Relaxed crystal structures

Bi2MnScO6 (P21/c), relaxed in r2SCAN:
{"group": "P2_1/n", "cell": {"a": 5.574, "b": 5.818, "c": 7.719, "beta": 89.34}, "sites": [["Bi", "4e", 0.9894, 0.0422, 0.244], ["Mn", "2b", 0.5, 0, 0], ["Sc", "2c", 0, 0.5, 0], ["O", "4e", 0.102, 0.472, 0.2642], ["O", "4e", 0.6883, 0.2992, 0.0546], ["O", "4e", 0.1809, 0.1933, 0.9514]]}

Bi2MnScO6 (P-1), relaxed in r2SCAN:
{"group": "P-1", "cell": {"a": 5.558, "b": 5.849, "c": 7.756, "alpha": 89.55, "beta": 89.42, "gamma": 85.55}, "sites": [["Bi", "2i", 0.9835, 0.0523, 0.2459], ["Bi", "2i", 0.5006, 0.5415, 0.2537], ["Mn", "1d", 0.5, 0, 0], ["Mn", "1g", 0, 0.5, 0.5], ["Sc", "1c", 0, 0.5, 0], ["Sc", "1f", 0.5, 0, 0.5], ["O", "2i", 0.1059, 0.4652, 0.2609], ["O", "2i", 0.4014, 0.9746, 0.2381], ["O", "2i", 0.701, 0.3158, 0.056], ["O", "2i", 0.8251, 0.7931, 0.4497], ["O", "2i", 0.1943, 0.1782, 0.9559], ["O", "2i", 0.3219, 0.7055, 0.5553]]}

Mn2ScO6 (P42/mnm), relaxed in r2SCAN:
{"group": "P4_2/mnm", "cell": {"a": 4.527, "c": 8.869}, "sites": [["Sc", "2a", 0, 0, 0], ["Mn", "4e", 0, 0, 0.3335], ["O", "4f", 0.3204, 0.3204, 0], ["O", "8j", 0.2933, 0.2933, 0.3194]]}
